Relaxed surfaces of SrSn2O3 (Pcca)

Miller indices refer to the conventional cell with roughly a = 5.7 Å, b = 9.3 Å, c = 10.0 Å. A slab's termination, or an adsorbate's site, needn't be the most stable one. Unless it was free, the lattice is the bulk crystal's, which may come from another functional.

A (010) slab (36 O, 24 Sn and 12 Sr atoms), relaxed in r2SCAN+rVV10 with the first 24 atoms held:
72
Lattice="5.6907 0 0 0 9.8416 0 0 0 40.2431" pbc="T T F"
Sn 0.756 0.89 17.346
Sn 4.934 4.031 17.346
Sn 2.089 5.811 17.346
Sn 3.602 8.952 17.346
O 2.436 0.481 18.544
O 0 2.46 18.542
O 3.255 4.44 18.544
O 0.409 5.402 18.544
O 2.845 7.381 18.542
O 5.281 9.36 18.544
Sr 4.268 1.22 20.122
Sr 1.423 3.701 20.122
Sr 4.268 6.141 20.122
Sr 1.423 8.622 20.122
O 0.409 0.481 21.699
O 2.845 2.46 21.701
O 5.281 4.44 21.699
O 2.436 5.402 21.699
O 0 7.381 21.701
O 3.255 9.36 21.699
Sn 2.089 0.89 22.897
Sn 3.602 4.031 22.897
Sn 0.756 5.811 22.897
Sn 4.934 8.952 22.897
Sn 0.783 0.892 7.711
Sn 4.907 4.028 7.711
Sn 2.062 5.813 7.711
Sn 3.629 8.949 7.711
O 2.457 0.473 8.909
O 0 2.46 8.892
O 3.233 4.448 8.909
O 0.388 5.393 8.909
O 2.845 7.381 8.892
O 5.303 9.369 8.909
Sr 4.277 1.22 10.484
Sr 1.414 3.701 10.484
Sr 4.259 6.141 10.484
Sr 1.432 8.621 10.484
O 0.418 0.479 12.063
O 2.845 2.46 12.06
O 5.273 4.442 12.063
O 2.427 5.4 12.063
O 0 7.381 12.06
O 3.263 9.363 12.063
Sn 2.097 0.89 13.257
Sn 3.593 4.031 13.257
Sn 0.748 5.811 13.257
Sn 4.943 8.952 13.257
Sn 0.748 0.89 26.986
Sn 4.943 4.031 26.986
Sn 2.097 5.811 26.986
Sn 3.593 8.952 26.986
O 2.427 0.479 28.18
O 0 2.46 28.183
O 3.263 4.442 28.18
O 0.418 5.4 28.18
O 2.845 7.381 28.183
O 5.273 9.363 28.18
Sr 4.259 1.22 29.759
Sr 1.432 3.701 29.759
Sr 4.277 6.141 29.759
Sr 1.414 8.621 29.759
O 0.388 0.473 31.334
O 5.303 4.448 31.334
O 2.457 5.393 31.334
O 3.233 9.369 31.334
O 2.845 2.46 31.351
O 0 7.381 31.351
Sn 2.062 0.892 32.533
Sn 3.629 4.028 32.533
Sn 0.783 5.813 32.533
Sn 4.907 8.949 32.533
